Relaxed crystal structures

CoBr2·2H2O (C2/m), relaxed in r2SCAN+U+rVV10:
{"group": "C2/m", "cell": {"a": 7.632, "b": 8.68, "c": 3.707, "beta": 97.97}, "sites": [["Co", "2a", 0, 0, 0], ["O", "4g", 0, 0.2326, 0], ["H", "8j", 0.0865, 0.2986, 0.1436], ["Br", "4i", 0.245, 0, 0.5651]]}

CoCr2O4 (Fd-3m), relaxed in r2SCAN+U+rVV10:
{"group": "Fd-3m", "origin": 2, "cell": {"a": 8.329}, "sites": [["Co", "8a", 0.125, 0.125, 0.125], ["Cr", "16d", 0.5, 0.5, 0.5], ["O", "32e", 0.2618, 0.2618, 0.2618]]}

CoMnGaO4 (Imma), relaxed in r2SCAN+U+rVV10:
{"group": "Imma", "cell": {"a": 5.804, "b": 5.776, "c": 8.801}, "sites": [["Mn", "4a", 0, 0, 0], ["Ga", "4d", 0.25, 0.25, 0.75], ["Co", "4e", 0, 0.25, 0.3789], ["O", "8h", 0, -0.0234, 0.2481], ["O", "8i", 0.2245, 0.25, -0.0162]]}

Zn2CoMnO4 (Pc), relaxed in r2SCAN+U+rVV10:
{"group": "Pc", "cell": {"a": 5.276, "b": 6.52, "c": 5.626, "beta": 89.92}, "sites": [["Co", "2a", 0, 0.1229, 0], ["Mn", "2a", -0.0001, 0.6312, 0.0032], ["Zn", "2a", 0.4997, 0.1224, 0.3326], ["Zn", "2a", 0.5012, 0.6262, 0.3377], ["O", "2a", 0.3794, 0.1248, 0.001], ["O", "2a", 0.3917, 0.6264, 0.0017], ["O", "2a", 0.8729, 0.1182, 0.3283], ["O", "2a", 0.8741, 0.6283, 0.342]]}

Zn2CoMnO4 (Pm), relaxed in r2SCAN+U+rVV10:
{"group": "Pm", "cell": {"a": 5.279, "b": 3.269, "c": 5.615, "beta": 89.97}, "sites": [["Co", "1a", 0, 0, 0], ["Mn", "1b", 0.0037, 0.5, 0.5025], ["Zn", "1a", 0.5027, 0, 0.3303], ["Zn", "1b", 0.5015, 0.5, 0.837], ["O", "1a", 0.3801, 0, -0.0017], ["O", "1b", 0.3937, 0.5, 0.4996], ["O", "1a", 0.8746, 0, 0.3263], ["O", "1b", 0.8748, 0.5, 0.8406]]}

ZnCo2MnO4 (Pm), relaxed in r2SCAN+U+rVV10:
{"group": "Pm", "cell": {"a": 5.271, "b": 3.274, "c": 5.625, "beta": 89.86}, "sites": [["Co", "1a", 0, 0, 0], ["Mn", "1b", 0.0073, 0.5, 0.5019], ["Co", "1a", 0.5042, 0, 0.3325], ["Zn", "1b", 0.5021, 0.5, 0.8391], ["O", "1a", 0.381, 0, -0.0019], ["O", "1b", 0.3929, 0.5, 0.5037], ["O", "1a", 0.8772, 0, 0.3275], ["O", "1b", 0.8766, 0.5, 0.8403]]}

Cu2CoO3 (Pmmn), relaxed in r2SCAN+U+rVV10:
{"group": "Pmmn", "origin": 2, "cell": {"a": 9.476, "b": 3.942, "c": 3.197}, "sites": [["Co", "2a", 0.25, 0.25, 0.3288], ["Cu", "4f", 0.084, 0.75, 0.8167], ["O", "4f", 0.0914, 0.25, 0.8722], ["O", "2b", 0.25, 0.75, 0.4789]]}

ZnCo2MnO4 (Pmn21), relaxed in r2SCAN+U+rVV10:
{"group": "Pmn2_1", "cell": {"a": 6.553, "b": 5.622, "c": 5.266}, "sites": [["Co", "4b", 0.2498, 0.3338, 0], ["Zn", "2a", 0, 0.8289, 0.0016], ["Mn", "2a", 0, 0.1669, 0.502], ["O", "4b", 0.2561, 0.335, 0.3773], ["O", "2a", 0, 0.8254, 0.3753], ["O", "2a", 0, 0.1624, 0.8901]]}

ZnCo2MnO4 (R-3m), relaxed in r2SCAN+U+rVV10:
{"group": "R-3m", "cell": {"a": 3.045, "c": 29.623}, "sites": [["Mn", "3a", 0, 0, 0], ["Zn", "3b", 0, 0, 0.5], ["Co", "6c", 0, 0, 0.2486], ["O", "6c", 0, 0, 0.3772], ["O", "6c", 0, 0, 0.1258]]}
